Relaxed structures from a DFT study of the aqueous half-reaction [NiCl3(H2O)3] + e⁻ ⇌ [NiCl3(H2O)3]⁻

They can include metastable forms and fragments. Learned potentials proposed many of the starting structures.

A dissolved species (3 Cl, 6 H, 1 Ni and 3 O atoms, doublet), relaxed in B3LYP-D4 in a continuum of water:
13
pbc="F F F"
Ni 0.264 0.027 0.317
Cl 0.079 -2.096 1.03
Cl 2.011 0.389 1.668
Cl 0.384 2.125 -0.497
O -1.337 -0.294 -0.864
O -1.129 0.676 1.813
O 1.485 -0.644 -1.312
H -1.318 -1.188 -1.25
H -1.346 0.322 -1.618
H -1.226 1.643 1.775
H -2.016 0.331 1.615
H 2.064 0.068 -1.632
H 2.087 -1.359 -1.045

A dissolved species (3 Cl, 4 H, 1 Ni and 2 O atoms, doublet), relaxed in B3LYP-D4 in a continuum of water:
10
pbc="F F F"
Ni 0.769 -0.362 0.115
Cl 0.413 -1.881 -1.473
Cl 1.791 -1.857 1.364
Cl 1.422 1.275 1.475
O -1.128 -0.478 0.895
O 0.321 1.031 -1.221
H -1.428 0.361 1.286
H 0.014 1.865 -0.821
H -0.369 0.757 -1.853
H -1.804 -0.711 0.235

A dissolved species (3 Cl, 6 H, 1 Ni and 3 O atoms, doublet), relaxed in B3LYP-D4 in a continuum of water:
13
pbc="F F F"
Ni -0.093 0.318 -0.26
Cl -0.298 2.272 -1.332
Cl 0.73 -0.668 -2.101
Cl -0.892 1.212 1.646
O 0.08 -1.448 0.7
O 1.908 0.746 0.386
O -2.074 -0.302 -0.796
H -2.674 -0.19 -0.04
H 0.918 -1.89 0.476
H 2.47 1.023 -0.357
H 0.1 -1.315 1.664
H 1.922 1.495 1.007
H -2.097 -1.254 -0.994

A dissolved species (3 Cl, 6 H, 1 Ni and 3 O atoms, doublet), relaxed in B3LYP-D4 in a continuum of water:
13
pbc="F F F"
Ni 0.005 0.478 -0.28
Cl -0.197 2.333 -1.521
Cl 0.747 -0.694 -2.051
Cl -0.734 1.55 1.553
O 0.233 -1.189 0.842
O 2.028 0.957 0.254
O -2.001 -0.147 -0.718
H -2.533 -0.256 0.088
H -0.43 -1.244 1.553
H 2.145 0.934 1.219
H 0.117 -1.994 0.307
H 2.642 0.287 -0.09
H -2.022 -1.015 -1.155

A dissolved species (3 Cl, 4 H, 1 Ni and 2 O atoms, quartet), relaxed in B3LYP-D4 in a continuum of water:
10
pbc="F F F"
Ni 0.456 0.496 -0.113
Cl 0.503 2.143 -1.884
Cl 1.399 -0.353 -2.17
Cl 0.267 1.863 1.694
O 1.1 -1.093 1.015
O -1.44 -0.208 -0.365
H -2.047 0.095 0.333
H 0.859 -1.006 1.953
H 0.777 -1.969 0.741
H -1.874 0.032 -1.202

A dissolved species (3 Cl, 4 H, 1 Ni and 2 O atoms, quartet), relaxed in B3LYP-D4 in a continuum of water:
10
pbc="F F F"
Ni -0.371 0.649 -0.147
Cl -2.225 1.898 0.788
Cl -1.094 0.441 -2.295
Cl 0.174 1.747 1.937
O -0.812 -1.189 0.618
O 1.584 0.281 -0.655
H -0.829 -1.889 -0.058
H -0.201 -1.51 1.303
H 2.116 -0.209 -0.005
H 1.658 -0.219 -1.486

A dissolved species (3 Cl, 4 H, 1 Ni and 2 O atoms, quartet), relaxed in B3LYP-D4 in a continuum of water:
10
pbc="F F F"
Ni -0.563 0.086 -0.512
Cl -1.047 1.562 -2.371
Cl -2.481 0.323 0.69
Cl 0.849 -0.308 -2.433
O 0.725 1.291 0.512
O -0.078 -1.687 0.4
H 1.662 1.038 0.448
H -0.474 -1.77 1.284
H 0.87 -1.868 0.518
H 0.535 1.333 1.465

A dissolved species with 12 outer waters (3 Cl, 30 H, 1 Ni and 15 O atoms, doublet), relaxed in B3LYP-D4 in a continuum of water:
49
pbc="F F F"
Ni -2.023 0.315 -0.663
Cl -2.943 1.707 -2.18
Cl -1.158 -0.971 -2.33
Cl -2.919 1.54 1.019
O -1.243 -0.934 0.672
O -0.282 1.506 -0.607
O -3.802 -0.905 -0.667
H -4.221 -0.844 0.206
H -0.37 -1.332 0.377
H 0.608 1.18 -0.874
H -1.063 -0.514 1.556
H -0.11 2.096 0.164
H -3.631 -1.876 -0.811
O 2.237 3.858 -0.871
H 1.772 3.744 -0.006
H 2.948 4.498 -0.718
O -2.168 -3.537 1.433
H -1.282 -3.969 1.433
H -1.961 -2.593 1.278
O 1.028 -2.126 0.01
H 1.792 -1.55 0.279
H 1.062 -2.171 -0.959
O 2.341 1.154 -1.408
H 2.451 2.129 -1.344
H 2.125 0.938 -2.346
O 0.727 3.172 1.307
H 1.163 2.498 1.899
H 0.247 3.778 1.89
O 2.94 -0.357 0.704
H 2.846 0.205 -0.11
H 3.87 -0.623 0.746
O 0.426 -4.516 1.254
H 0.756 -3.689 0.831
H 0.896 -4.573 2.099
O -3.37 -3.553 -1.005
H -2.903 -3.696 -0.141
H -2.684 -3.661 -1.681
O -0.742 0.083 3.111
H -1.391 0.8 3.218
H -0.939 -0.549 3.82
O 1.815 1.17 2.744
H 0.972 0.713 2.948
H 2.251 0.61 2.061
O -0.069 3.699 -2.527
H -0.419 2.936 -2.029
H 0.772 3.891 -2.066
O 1.335 0.481 -3.864
H 0.532 0.06 -3.498
H 1.78 -0.225 -4.357
